Relaxed surfaces of HfY2O5 (C2/c)

Miller indices refer to the conventional cell with roughly a = 11.7 Å, b = 5.2 Å, c = 7.3 Å, beta = 108.3°. A slab's termination, or an adsorbate's site, needn't be the most stable one. Unless it was free, the lattice is the bulk crystal's, which may come from another functional.

A (310) slab (8 Hf, 40 O and 16 Y atoms), relaxed in r2SCAN with the first 26 atoms held:
64
Lattice="7.4513 0 0 2.0601 9.7359 0 0 0 26.4603" pbc="T T F"
O 2.257 9.713 11.191
O 6.233 2.745 11.449
Y 4.113 3.848 11.625
Y 5.793 7.107 11.605
Hf 2.06 0.779 11.729
Hf 5.786 0.779 11.729
Y 2.067 7.447 11.833
Y 7.839 4.188 11.853
O 7.398 8.55 12.01
O 3.923 1.582 12.267
O 4.316 8.53 12.479
O 5.59 5.197 12.609
O 2.508 4.77 12.806
O 1.612 1.267 13.654
O 5.982 0.84 13.851
O 1.864 7.244 13.981
O 7.649 4.455 14.193
O 6.233 7.223 14.451
Y 3.733 1.849 14.607
Y 4.113 8.326 14.627
Hf 2.06 5.258 14.731
Hf 5.786 5.258 14.731
Y 7.458 2.189 14.835
Y 7.839 8.666 14.855
O 5.338 3.292 15.012
O 3.923 6.06 15.269
O 3.96 1.693 7.663
O 6.154 5.002 8.137
O 3.644 7.826 8.103
O 7.763 1.822 8.151
O 8.055 8.065 8.168
O 2.005 5.2 8.409
Y 5.72 2.671 8.518
Y 6.079 9.313 8.492
Y 2.282 2.727 8.722
Hf 7.697 6.19 8.726
Hf 4.138 6.054 8.831
Y 2.326 9.492 8.839
O 5.865 7.203 9.431
O 4.132 3.877 9.484
O 2.416 0.416 9.711
O 5.531 0.672 9.663
O 3.692 6.33 10.727
O 7.943 6.07 10.768
O 1.786 2.752 10.945
O 2.334 3.286 15.516
O 2.488 9.443 15.733
O 5.688 9.703 15.692
O 1.705 5.621 16.749
O 6.04 5.366 16.798
O 7.439 2.161 16.977
O 7.767 8.57 17.029
Y 3.854 6.281 17.621
Hf 9.494 9.719 17.629
Y 1.838 3.31 17.738
Hf 5.934 9.583 17.734
Y 5.851 3.366 17.943
Y 7.553 6.46 17.968
O 2.115 0.838 18.051
O 5.418 1.036 18.324
O 3.809 4.215 18.31
O 5.576 7.708 18.292
O 2.536 7.947 18.357
O 7.612 4.344 18.798
